Relaxed surfaces of Ho2O2Te (I4/mmm)

Miller indices refer to the conventional cell with roughly a = 3.9 Å, c = 12.3 Å. A slab's termination, or an adsorbate's site, needn't be the most stable one. Unless it was free, the lattice is the bulk crystal's, which may come from another functional.

A (001) slab (12 Ho, 12 O and 6 Te atoms), relaxed in r2SCAN+rVV10:
30
Lattice="5.482 0 0 0 5.482 0 0 0 33.7648" pbc="T T F"
Te 0 0 7.83
Ho 2.741 0 9.669
Ho 0 2.741 9.669
O 1.4 1.4 10.739
O 4.082 1.4 10.739
O 1.4 4.082 10.739
O 4.082 4.082 10.739
Ho 0 0 11.749
Ho 2.741 2.741 11.871
Te 2.741 0 13.812
Te 0 2.741 13.81
Ho 0 0 15.803
Ho 2.741 2.741 15.813
O 1.369 1.371 16.882
O 4.113 1.371 16.882
O 1.369 4.112 16.882
O 4.113 4.112 16.882
Ho 2.741 0 17.952
Ho 0 2.741 17.962
Te 0 0 19.955
Te 2.741 2.741 19.953
Ho 2.741 0 21.894
Ho 0 2.741 22.016
O 1.4 1.341 23.025
O 4.082 1.341 23.025
O 1.4 4.141 23.025
O 4.082 4.141 23.025
Ho 0 0 24.095
Ho 2.741 2.741 24.096
Te 0 2.741 25.934

A (001) slab (16 Ho, 16 O and 8 Te atoms), relaxed in r2SCAN+rVV10 with the first 14 atoms held:
40
Lattice="5.482 0 0 0 5.482 0 0 0 39.9063" pbc="T T F"
O 1.371 1.371 16.882
O 4.112 1.371 16.882
O 1.371 4.112 16.882
O 4.112 4.112 16.882
Ho 2.741 0 17.957
Ho 0 2.741 17.957
Te 0 0 19.953
Te 2.741 2.741 19.953
Ho 2.741 0 21.95
Ho 0 2.741 21.95
O 1.371 1.371 23.024
O 4.112 1.371 23.024
O 1.371 4.112 23.024
O 4.112 4.112 23.024
Te 0 0 7.83
Ho 2.741 0 9.669
Ho 0 2.741 9.669
O 1.4 1.4 10.739
O 4.082 1.4 10.739
O 1.4 4.082 10.739
O 4.082 4.082 10.739
Ho 0 0 11.749
Ho 2.741 2.741 11.871
Te 2.741 0 13.812
Te 0 2.741 13.81
Ho 0 0 15.803
Ho 2.741 2.741 15.813
Ho 0 0 24.093
Ho 2.741 2.741 24.103
Te 2.741 0 26.096
Te 0 2.741 26.094
Ho 0 0 28.035
Ho 2.741 2.741 28.157
O 1.341 1.341 29.167
O 4.141 1.341 29.167
O 1.341 4.141 29.167
O 4.141 4.141 29.167
Ho 2.741 0 30.237
Ho 0 2.741 30.237
Te 2.741 2.741 32.076
